Relaxed structures from a DFT study of the CsCl-type RuAl(110) / 6 atomic planes of rock-salt TiN(001) / CsCl-type RuAl(110) junction

They can include metastable forms and reference structures, such as a clean host or a free molecule. Learned potentials proposed many of the starting structures, and made any amorphous part.

The stack (Al70N60Ru70Ti60), relaxed in r2SCAN under constraints:
260
Lattice="4.2232 0 0 0 20.9745 0 0 0 46" pbc="T T F"
Ru 2.112 0 6.5
Al 0 1.498 6.5
Ru 2.112 2.996 6.5
Al 0 4.495 6.5
Ru 2.112 5.993 6.5
Al 0 7.491 6.5
Ru 2.112 8.989 6.5
Al 0 10.487 6.5
Ru 2.112 11.985 6.5
Al 0 13.484 6.5
Ru 2.112 14.982 6.5
Al 0 16.48 6.5
Ru 2.112 17.978 6.5
Al 0 19.476 6.5
Ru 0 0 8.605
Al 2.112 1.498 8.605
Ru 0 2.996 8.605
Al 2.112 4.495 8.605
Ru 0 5.993 8.605
Al 2.112 7.491 8.605
Ru 0 8.989 8.605
Al 2.112 10.487 8.605
Ru 0 11.985 8.605
Al 2.112 13.484 8.605
Ru 0 14.982 8.605
Al 2.112 16.48 8.605
Ru 0 17.978 8.605
Al 2.112 19.476 8.605
Ru 2.108 0.007 10.699
Al 4.22 1.56 10.665
Ru 2.108 3.032 10.701
Al 4.22 4.495 10.702
Ru 2.109 5.957 10.702
Al 4.22 7.429 10.665
Ru 2.109 8.98 10.698
Al 4.22 10.535 10.668
Ru 2.109 12.036 10.701
Al 4.22 13.523 10.735
Al 4.22 16.439 10.735
Ru 2.108 17.926 10.701
Al 4.22 19.427 10.668
Ru 2.108 14.981 10.774
Ru 4.218 0.036 12.663
Al 2.106 1.62 12.742
Al 2.105 7.37 12.745
Ru 4.218 8.951 12.663
Al 2.105 10.571 12.696
Al 2.106 19.389 12.697
Ru 4.217 12.024 12.831
Ru 4.217 17.936 12.833
Ru 4.217 3.044 12.861
Al 2.105 4.495 12.908
Ru 4.217 5.945 12.863
Al 2.105 13.498 12.943
Al 2.105 16.462 12.944
Ru 4.217 14.981 12.993
Al 4.215 10.395 14.628
Al 4.215 19.566 14.628
Ru 2.103 0.019 14.667
Al 4.214 1.453 14.723
Al 4.215 7.536 14.726
Ru 2.104 8.969 14.671
Al 4.214 4.494 15.022
Al 4.214 13.358 14.986
Al 4.214 16.602 14.993
Ru 2.102 2.9 15.226
Ru 2.102 6.089 15.229
Ru 2.102 11.718 15.167
Ru 2.103 18.242 15.169
Ru 2.101 14.976 15.344
Ti 2.098 0.277 16.917
Ti 2.098 8.705 16.924
N 2.099 2.387 17.315
Ti 2.099 4.49 17.276
N 2.099 6.595 17.32
N 2.099 10.844 17.306
Ti 2.098 12.943 17.306
Ti 2.098 17.001 17.316
N 2.098 19.104 17.294
N 4.209 0.285 17.388
Ti 4.21 2.411 17.369
N 4.21 4.492 17.445
Ti 4.21 6.576 17.379
N 4.21 8.692 17.398
Ti 4.21 10.841 17.392
N 2.099 14.972 17.441
Ti 4.21 14.974 17.432
Ti 4.209 19.099 17.382
N 4.21 12.925 17.502
N 4.21 17.02 17.487
Ti 4.209 0.28 19.425
Ti 2.097 2.347 19.444
N 4.209 2.383 19.435
N 2.098 4.491 19.447
Ti 2.098 6.629 19.44
N 4.209 6.595 19.446
Ti 4.209 8.695 19.449
N 4.209 19.162 19.446
N 2.098 0.278 19.462
Ti 4.209 4.491 19.493
N 2.097 8.697 19.478
Ti 2.097 10.769 19.484
N 4.209 10.787 19.457
N 2.098 12.872 19.502
Ti 4.209 12.88 19.55
N 4.209 14.973 19.526
N 2.097 17.074 19.493
Ti 4.209 17.066 19.547
Ti 2.097 19.188 19.465
Ti 2.097 14.966 19.552
Ti 2.097 0.284 21.636
N 4.209 0.288 21.58
N 2.097 2.388 21.554
Ti 4.209 2.382 21.573
Ti 2.097 4.492 21.612
N 4.209 4.492 21.58
N 2.097 6.591 21.576
Ti 4.209 6.598 21.584
Ti 2.097 8.688 21.645
N 4.209 8.684 21.597
N 2.098 10.776 21.612
Ti 4.209 10.768 21.595
N 4.209 12.873 21.646
N 2.097 14.975 21.638
N 4.209 17.075 21.634
N 2.097 19.169 21.597
Ti 4.209 19.173 21.583
Ti 2.097 12.867 21.684
Ti 4.208 14.978 21.66
Ti 2.097 17.08 21.655
N 2.098 0.29 23.706
Ti 4.209 0.284 23.685
Ti 2.098 2.387 23.681
N 4.21 2.39 23.702
N 2.097 4.492 23.695
Ti 4.209 4.497 23.656
Ti 2.097 6.596 23.746
N 4.209 6.589 23.728
N 2.098 8.681 23.743
Ti 4.209 8.676 23.695
Ti 4.209 12.873 23.728
Ti 4.209 17.08 23.705
N 4.209 19.17 23.743
Ti 2.098 10.767 23.757
N 4.209 10.774 23.764
N 2.097 12.873 23.76
Ti 2.097 14.982 23.767
N 4.209 14.977 23.786
N 2.098 17.077 23.76
Ti 2.097 19.167 23.758
Ti 2.098 0.299 25.794
N 4.21 0.292 25.847
N 2.098 2.392 25.814
Ti 4.21 2.399 25.788
Ti 2.098 4.485 25.791
N 4.21 4.493 25.838
Ti 2.098 12.874 25.847
N 2.098 6.578 25.883
Ti 4.21 6.596 25.857
Ti 2.098 8.67 25.891
N 4.21 8.668 25.862
Ti 4.21 10.736 25.9
N 2.098 10.77 25.894
N 4.21 12.874 25.894
N 2.098 14.982 25.906
Ti 4.21 15.017 25.896
Ti 2.098 17.085 25.915
N 4.209 17.087 25.878
N 2.098 19.178 25.895
Ti 4.209 19.151 25.876
N 2.099 4.441 27.839
N 2.099 0.346 27.853
Ti 2.099 2.392 27.908
N 4.211 2.394 27.9
Ti 2.099 6.525 27.947
N 2.099 8.673 27.942
N 2.099 12.873 27.895
Ti 4.211 0.364 28.024
Ti 4.21 4.423 28.034
N 4.21 6.522 28.033
Ti 2.099 10.789 27.962
N 4.211 10.771 28.02
Ti 2.099 14.954 27.971
N 4.211 14.979 28.025
N 2.099 17.08 27.952
Ti 2.098 19.241 27.958
N 4.211 19.237 28.047
Ti 4.211 12.875 28.064
Ti 4.211 8.66 28.416
Ti 4.21 17.089 28.423
Ru 4.213 2.391 29.996
Ru 4.213 11.278 30.111
Ru 4.214 14.467 30.114
Ru 4.215 5.649 30.174
Ru 4.213 20.099 30.171
Al 2.102 0.765 30.347
Al 2.102 12.874 30.318
Al 2.103 4.01 30.354
Al 2.103 9.832 30.614
Al 2.103 15.915 30.616
Al 2.103 6.974 30.712
Ru 4.215 8.399 30.669
Ru 4.215 17.349 30.673
Al 2.104 18.777 30.713
Ru 2.105 2.388 32.347
Al 4.217 0.906 32.397
Al 4.216 3.871 32.397
Al 4.216 12.874 32.432
Ru 2.105 5.345 32.509
Ru 2.105 11.424 32.477
Ru 2.105 14.324 32.478
Ru 2.105 20.407 32.507
Al 4.217 6.798 32.643
Al 4.217 9.999 32.595
Al 4.216 15.749 32.597
Al 4.216 18.955 32.643
Ru 2.105 8.418 32.678
Ru 2.105 17.332 32.677
Al 2.108 0.93 34.604
Ru 4.219 2.388 34.566
Al 2.107 3.846 34.604
Ru 4.219 5.334 34.639
Ru 4.219 8.389 34.641
Ru 4.219 11.413 34.638
Al 2.107 12.875 34.637
Ru 4.219 14.337 34.639
Ru 4.219 17.362 34.641
Ru 4.219 20.417 34.639
Al 2.107 6.834 34.672
Al 2.107 9.941 34.674
Al 2.108 15.81 34.674
Al 2.108 18.917 34.671
Al 4.222 0.89 36.735
Ru 2.11 2.388 36.735
Al 4.222 3.887 36.735
Ru 2.11 5.385 36.735
Al 4.222 6.883 36.735
Ru 2.11 8.381 36.735
Al 4.222 9.879 36.735
Ru 2.11 11.377 36.735
Al 4.222 12.876 36.735
Ru 2.11 14.374 36.735
Al 4.222 15.872 36.735
Ru 2.11 17.37 36.735
Al 4.222 18.868 36.735
Ru 2.11 20.367 36.735
Al 2.11 0.89 38.839
Ru 4.222 2.388 38.839
Al 2.11 3.887 38.839
Ru 4.222 5.385 38.839
Al 2.11 6.883 38.839
Ru 4.222 8.381 38.839
Al 2.11 9.879 38.839
Ru 4.222 11.377 38.839
Al 2.11 12.876 38.839
Ru 4.222 14.374 38.839
Al 2.11 15.872 38.839
Ru 4.222 17.37 38.839
Al 2.11 18.868 38.839
Ru 4.222 20.367 38.839

The stack (Al70N60Ru70Ti60), relaxed in r2SCAN under constraints:
260
Lattice="4.2232 0 0 0 20.9745 0 0 0 46" pbc="T T F"
Ru 2.112 0 6.5
Al 0 1.498 6.5
Ru 2.112 2.996 6.5
Al 0 4.495 6.5
Ru 2.112 5.993 6.5
Al 0 7.491 6.5
Ru 2.112 8.989 6.5
Al 0 10.487 6.5
Ru 2.112 11.985 6.5
Al 0 13.484 6.5
Ru 2.112 14.982 6.5
Al 0 16.48 6.5
Ru 2.112 17.978 6.5
Al 0 19.476 6.5
Ru 0 0 8.605
Al 2.112 1.498 8.605
Ru 0 2.996 8.605
Al 2.112 4.495 8.605
Ru 0 5.993 8.605
Al 2.112 7.491 8.605
Ru 0 8.989 8.605
Al 2.112 10.487 8.605
Ru 0 11.985 8.605
Al 2.112 13.484 8.605
Ru 0 14.982 8.605
Al 2.112 16.48 8.605
Ru 0 17.978 8.605
Al 2.112 19.476 8.605
Al 0.003 1.498 10.652
Ru 2.114 3.037 10.68
Al 0.002 4.559 10.691
Ru 2.114 6.005 10.75
Al 0.002 7.469 10.726
Ru 2.114 8.942 10.704
Al 0.002 10.43 10.672
Ru 2.114 11.987 10.704
Al 0.003 13.544 10.672
Ru 2.114 15.03 10.705
Al 0.003 16.502 10.726
Al 0.003 19.412 10.691
Ru 2.114 20.934 10.68
Ru 2.114 17.967 10.751
Al 2.117 1.499 12.639
Ru 0.005 3.05 12.7
Al 2.117 10.375 12.722
Ru 0.005 11.988 12.667
Al 2.117 13.6 12.726
Ru 0.004 20.922 12.7
Al 2.117 4.544 12.873
Ru 0.005 6.013 12.939
Al 2.117 7.475 12.94
Ru 0.005 8.94 12.859
Ru 0.005 15.033 12.862
Al 2.117 16.498 12.943
Ru 0.005 17.959 12.94
Al 2.116 19.428 12.875
Al 0.007 1.498 14.568
Al 0.008 10.557 14.683
Ru 2.119 11.987 14.66
Al 0.007 13.418 14.689
Ru 2.118 0.139 14.841
Ru 2.118 2.859 14.84
Al 0.008 4.372 14.851
Al 0.007 19.598 14.85
Al 0.009 7.549 15.031
Al 0.008 16.427 15.035
Ru 2.12 9.172 15.218
Ru 2.119 14.805 15.226
Ru 2.12 5.934 15.314
Ru 2.12 18.041 15.32
Ti 2.123 11.995 16.909
Ti 2.123 3.575 17.141
Ti 2.123 20.404 17.139
Ti 0.012 1.506 17.235
Ti 2.123 7.745 17.307
N 2.123 9.857 17.314
N 2.123 14.13 17.321
Ti 2.123 16.242 17.324
Ti 0.012 5.682 17.422
N 2.123 5.666 17.404
Ti 0.011 9.841 17.391
N 0.011 11.996 17.403
Ti 0.011 14.148 17.4
Ti 0.011 18.294 17.429
N 2.123 18.318 17.414
N 0.012 3.606 17.475
N 0.011 7.753 17.483
N 0.011 16.231 17.493
N 0.012 20.375 17.488
N 2.124 1.503 17.583
Ti 0.012 11.994 19.436
N 0.012 1.503 19.534
Ti 2.124 1.497 19.513
Ti 0.012 3.571 19.545
N 2.124 3.592 19.54
N 0.012 5.681 19.505
Ti 2.124 5.663 19.503
Ti 0.012 7.785 19.531
N 2.124 7.788 19.485
N 0.012 9.892 19.452
Ti 2.124 9.924 19.469
N 2.123 11.995 19.484
N 0.012 14.094 19.463
Ti 2.123 14.06 19.466
N 2.124 16.195 19.498
N 0.012 18.303 19.516
Ti 2.124 18.33 19.524
Ti 0.012 20.411 19.546
N 2.123 20.391 19.55
Ti 0.012 16.2 19.552
Ti 0.013 5.685 21.646
N 2.125 5.691 21.628
N 0.012 7.792 21.62
Ti 0.012 9.903 21.589
N 2.124 9.896 21.582
N 0.013 11.997 21.598
Ti 0.012 14.09 21.601
N 2.124 14.093 21.604
N 0.012 16.19 21.639
N 2.124 18.29 21.642
Ti 0.012 1.51 21.709
N 2.124 1.506 21.697
N 0.013 3.597 21.658
Ti 2.124 3.583 21.697
Ti 2.124 7.796 21.654
Ti 2.124 11.995 21.655
Ti 2.124 16.189 21.658
Ti 0.012 18.289 21.66
N 0.012 20.387 21.671
Ti 2.124 20.399 21.725
Ti 0.012 3.609 23.738
Ti 0.012 7.789 23.695
N 2.124 7.796 23.734
N 0.012 9.897 23.729
Ti 2.124 9.898 23.707
Ti 0.012 12.004 23.706
N 2.123 11.997 23.726
Ti 0.012 16.181 23.708
N 0.012 1.508 23.837
Ti 2.124 1.514 23.819
N 2.124 3.604 23.802
N 0.012 5.698 23.782
Ti 2.124 5.692 23.796
N 0.013 14.092 23.755
Ti 2.124 14.097 23.771
N 2.124 16.186 23.768
N 0.012 18.282 23.804
Ti 2.124 18.278 23.793
Ti 0.012 20.381 23.764
N 2.124 20.382 23.803
Ti 2.123 7.804 25.829
Ti 0.012 9.895 25.82
N 2.123 9.897 25.843
Ti 2.123 11.989 25.814
Ti 0.012 1.551 25.945
N 0.012 3.62 25.915
Ti 0.012 5.687 25.903
N 2.124 5.709 25.93
N 0.012 7.797 25.874
N 0.012 11.998 25.869
Ti 0.012 14.11 25.887
N 2.123 14.083 25.911
N 0.012 16.173 25.889
Ti 2.123 16.175 25.929
Ti 0.012 18.234 25.925
N 2.123 18.274 25.93
N 0.012 20.379 25.931
Ti 2.123 20.378 25.89
N 2.123 1.513 25.952
Ti 2.124 3.618 25.956
N 2.123 7.855 27.88
N 0.011 9.9 27.929
Ti 2.123 9.901 27.938
N 2.123 11.946 27.874
N 2.123 20.378 27.939
Ti 2.122 1.485 28.013
N 2.123 3.612 27.993
Ti 2.123 5.774 27.99
Ti 0.011 11.929 28.048
Ti 2.123 14.025 27.976
N 2.122 16.174 27.972
Ti 2.123 18.294 27.997
N 0.011 1.509 28.062
N 0.012 5.771 28.078
Ti 0.011 7.872 28.066
N 0.011 14.028 28.064
N 0.011 18.273 28.053
Ti 0.011 20.377 28.099
Ti 0.011 3.622 28.458
Ti 0.011 16.163 28.454
Ru 0.009 9.901 30.025
Ru 0.008 1.005 30.147
Ru 0.008 18.79 30.146
Ru 0.007 6.638 30.205
Ru 0.008 13.164 30.198
Al 2.12 20.384 30.344
Al 2.12 8.278 30.379
Al 2.12 11.527 30.376
Al 2.119 2.455 30.649
Al 2.119 17.346 30.649
Ru 0.007 3.889 30.707
Al 2.119 5.314 30.746
Al 2.119 14.488 30.738
Ru 0.006 15.914 30.704
Al 0.005 8.421 32.427
Ru 2.117 9.902 32.374
Al 0.005 11.384 32.425
Ru 2.116 0.862 32.508
Ru 2.116 6.946 32.539
Ru 2.116 12.858 32.536
Ru 2.116 18.938 32.509
Al 0.005 20.387 32.462
Al 0.005 2.287 32.629
Al 0.005 17.513 32.63
Ru 2.116 3.87 32.71
Al 0.005 5.494 32.676
Al 0.005 14.308 32.672
Ru 2.116 15.929 32.709
Al 2.114 8.445 34.635
Ru 0.002 9.902 34.596
Al 2.113 11.36 34.634
Ru 0.002 0.876 34.671
Al 2.114 2.348 34.706
Ru 0.002 3.901 34.672
Al 2.114 5.457 34.703
Ru 0.003 6.957 34.671
Ru 0.002 12.846 34.669
Al 2.114 14.346 34.702
Ru 0.002 15.901 34.672
Al 2.114 17.454 34.705
Ru 0.002 18.926 34.67
Al 2.114 20.388 34.669
Ru 2.111 0.913 36.766
Al 4.223 2.411 36.766
Ru 2.111 3.909 36.766
Al 4.223 5.407 36.766
Ru 2.111 6.905 36.766
Al 4.223 8.403 36.766
Ru 2.111 9.902 36.766
Al 4.223 11.4 36.766
Ru 2.111 12.898 36.766
Al 4.223 14.396 36.766
Ru 2.111 15.894 36.766
Al 4.223 17.392 36.766
Ru 2.111 18.891 36.766
Al 4.223 20.389 36.766
Ru 4.223 0.913 38.871
Al 2.111 2.411 38.871
Ru 4.223 3.909 38.871
Al 2.111 5.407 38.871
Ru 4.223 6.905 38.871
Al 2.111 8.403 38.871
Ru 4.223 9.902 38.871
Al 2.111 11.4 38.871
Ru 4.223 12.898 38.871
Al 2.111 14.396 38.871
Ru 4.223 15.894 38.871
Al 2.111 17.392 38.871
Ru 4.223 18.891 38.871
Al 2.111 20.389 38.871

The stack (Al70N60Ru70Ti60), relaxed in r2SCAN under constraints:
260
Lattice="4.2232 0 0 0 20.9745 0 0 0 46" pbc="T T F"
Ru 2.112 0 6.5
Al 0 1.498 6.5
Ru 2.112 2.996 6.5
Al 0 4.495 6.5
Ru 2.112 5.993 6.5
Al 0 7.491 6.5
Ru 2.112 8.989 6.5
Al 0 10.487 6.5
Ru 2.112 11.985 6.5
Al 0 13.484 6.5
Ru 2.112 14.982 6.5
Al 0 16.48 6.5
Ru 2.112 17.978 6.5
Al 0 19.476 6.5
Ru 0 0 8.605
Al 2.112 1.498 8.605
Ru 0 2.996 8.605
Al 2.112 4.495 8.605
Ru 0 5.993 8.605
Al 2.112 7.491 8.605
Ru 0 8.989 8.605
Al 2.112 10.487 8.605
Ru 0 11.985 8.605
Al 2.112 13.484 8.605
Ru 0 14.982 8.605
Al 2.112 16.48 8.605
Ru 0 17.978 8.605
Al 2.112 19.476 8.605
Ru 2.111 0.042 10.681
Al 0 1.56 10.694
Ru 2.111 3.01 10.747
Al 0 4.474 10.725
Ru 2.111 5.945 10.705
Al 0 7.431 10.674
Ru 2.112 8.986 10.705
Al 0 10.542 10.674
Ru 2.112 12.031 10.702
Al 0 13.504 10.724
Ru 2.112 14.967 10.746
Al 0 16.418 10.695
Ru 2.112 17.936 10.681
Al 0 19.476 10.656
Al 2.112 19.476 12.634
Ru 0 0.05 12.709
Al 2.112 7.371 12.727
Ru 0 8.982 12.67
Al 2.111 10.598 12.72
Ru 0 17.929 12.71
Al 2.112 1.555 12.865
Ru 0 3.019 12.935
Al 2.112 4.479 12.945
Ru 0 5.94 12.865
Ru 0 12.034 12.858
Al 2.111 13.497 12.94
Ru 0 14.957 12.935
Al 2.111 16.424 12.865
Al 0 19.478 14.607
Al 0 7.553 14.698
Ru 2.112 8.985 14.658
Al 0 10.416 14.681
Al 0 1.394 14.849
Al 0 16.587 14.848
Ru 2.112 18.107 14.819
Ru 2.111 20.85 14.817
Al 0 4.544 15.044
Al 0 13.42 15.043
Ru 2.112 6.165 15.23
Ru 2.111 11.796 15.206
Ru 2.112 2.937 15.312
Ru 2.111 15.037 15.3
Ti 2.112 8.963 16.905
Ti 2.112 0.56 17.102
Ti 2.112 17.401 17.103
Ti 2.112 4.721 17.315
N 2.112 6.832 17.335
N 2.112 11.107 17.309
Ti 2.112 13.225 17.292
N 2.112 2.646 17.417
Ti 0 2.664 17.441
Ti 0 6.814 17.402
N 0 8.964 17.394
Ti 0 11.12 17.387
Ti 0 15.292 17.412
N 2.111 15.307 17.397
Ti 0 19.469 17.391
N 0 0.591 17.472
N 0 4.735 17.491
N 0 13.214 17.452
N 0 17.365 17.458
N 2.112 19.47 17.581
Ti 0 8.968 19.424
N 0 11.07 19.447
Ti 0 0.57 19.533
N 0 2.667 19.524
Ti 0 4.768 19.538
N 2.112 4.77 19.507
N 0 6.87 19.474
Ti 2.112 6.897 19.496
N 2.112 8.969 19.489
Ti 2.111 11.039 19.471
Ti 0 13.177 19.496
N 2.112 13.174 19.466
N 0 15.282 19.494
Ti 2.112 15.308 19.514
Ti 0 17.385 19.52
N 2.111 17.375 19.54
N 0 19.465 19.533
N 2.112 0.579 19.565
Ti 2.112 2.643 19.554
Ti 2.112 19.467 19.554
N 2.112 2.677 21.644
Ti 0 6.883 21.624
N 2.112 6.875 21.604
N 0 8.971 21.618
Ti 0 11.057 21.575
N 2.112 11.068 21.571
N 0 13.168 21.611
Ti 2.112 13.167 21.635
Ti 0 15.275 21.628
N 2.111 15.27 21.6
N 0 0.583 21.696
Ti 2.111 0.578 21.733
Ti 0 2.67 21.652
N 0 4.775 21.666
Ti 2.112 4.775 21.686
Ti 2.112 8.972 21.662
N 0 17.367 21.667
Ti 2.112 17.372 21.707
Ti 0 19.465 21.689
N 2.112 19.463 21.689
Ti 2.112 2.681 23.749
N 0 6.878 23.744
Ti 2.111 6.877 23.725
N 0 11.07 23.715
Ti 2.112 11.075 23.678
Ti 0 13.163 23.725
N 2.112 13.165 23.722
N 0 15.26 23.745
Ti 2.112 15.255 23.704
Ti 0 0.596 23.835
N 2.112 0.585 23.841
N 0 2.682 23.793
Ti 0 4.77 23.787
N 2.112 4.778 23.807
Ti 0 8.983 23.758
N 2.111 8.976 23.767
Ti 0 17.352 23.784
N 2.112 17.358 23.812
N 0 19.459 23.802
Ti 2.112 19.461 23.777
N 2.111 11.074 25.847
Ti 2.112 0.615 25.94
N 2.112 2.685 25.922
N 0 4.784 25.937
Ti 2.111 4.756 25.915
Ti 0 6.885 25.872
N 2.112 6.883 25.903
N 0 8.986 25.886
Ti 2.112 9.01 25.856
Ti 0 11.083 25.877
N 0 13.163 25.878
Ti 2.112 13.161 25.857
Ti 0 15.244 25.893
N 2.112 15.253 25.87
N 0 17.345 25.918
Ti 2.112 17.319 25.9
Ti 0 19.45 25.916
N 2.112 19.453 25.946
N 0 0.583 25.964
Ti 0 2.686 25.987
N 2.112 13.159 27.831
N 0 6.92 27.92
N 0 11.062 27.938
Ti 0 0.535 28.024
N 0 2.69 28.017
Ti 0 4.841 28.009
Ti 0 8.991 27.97
N 2.111 9.008 27.992
Ti 0 13.158 28.016
N 0 15.262 27.954
Ti 0 17.336 28.001
N 2.112 17.322 28.017
N 0 19.416 27.96
N 2.112 0.549 28.101
N 2.111 4.823 28.077
Ti 2.111 6.935 28.096
Ti 2.112 19.405 28.12
Ti 2.111 11.092 28.304
Ti 2.112 15.225 28.317
Ti 2.111 2.691 28.507
Ru 2.111 8.73 30.097
Ru 2.111 17.605 30.114
Ru 2.11 5.5 30.183
Ru 2.112 20.844 30.203
Al 4.222 7.123 30.369
Al 0 19.222 30.368
Al 4.222 10.279 30.556
Ru 2.111 11.799 30.587
Ru 2.111 14.544 30.602
Al 4.223 16.061 30.571
Al 4.223 1.254 30.727
Al 4.222 4.117 30.717
Ru 2.111 2.685 30.754
Al 4.222 13.172 30.804
Ru 4.222 5.731 32.547
Al 2.11 7.194 32.466
Ru 4.222 8.654 32.473
Al 2.11 10.12 32.542
Ru 4.223 17.691 32.48
Al 2.111 19.151 32.472
Al 2.111 16.226 32.552
Ru 4.223 20.612 32.552
Al 2.111 1.073 32.691
Ru 4.222 2.688 32.741
Al 2.111 4.3 32.685
Ru 4.222 11.622 32.699
Ru 4.223 14.717 32.706
Al 2.111 13.167 32.778
Al 4.222 1.131 34.738
Ru 2.111 2.687 34.707
Al 4.222 4.242 34.738
Ru 2.111 5.729 34.706
Al 4.222 7.201 34.685
Ru 2.111 8.664 34.663
Al 4.222 10.114 34.716
Ru 2.111 11.631 34.73
Ru 2.11 14.711 34.73
Al 4.222 16.231 34.718
Ru 2.111 17.682 34.667
Al 4.222 19.145 34.688
Ru 2.111 20.617 34.709
Al 4.222 13.169 34.755
Al 2.11 1.188 36.807
Ru 4.222 2.686 36.807
Al 2.11 4.184 36.807
Ru 4.222 5.682 36.807
Al 2.11 7.18 36.807
Ru 4.222 8.679 36.807
Al 2.11 10.177 36.807
Ru 4.222 11.675 36.807
Al 2.11 13.173 36.807
Ru 4.222 14.671 36.807
Al 2.11 16.169 36.807
Ru 4.222 17.668 36.807
Al 2.11 19.166 36.807
Ru 4.222 20.664 36.807
Al 4.222 1.188 38.911
Ru 2.11 2.686 38.911
Al 4.222 4.184 38.911
Ru 2.11 5.682 38.911
Al 4.222 7.18 38.911
Ru 2.11 8.679 38.911
Al 4.222 10.177 38.911
Ru 2.11 11.675 38.911
Al 4.222 13.173 38.911
Ru 2.11 14.671 38.911
Al 4.222 16.169 38.911
Ru 2.11 17.668 38.911
Al 4.222 19.166 38.911
Ru 2.11 20.664 38.911
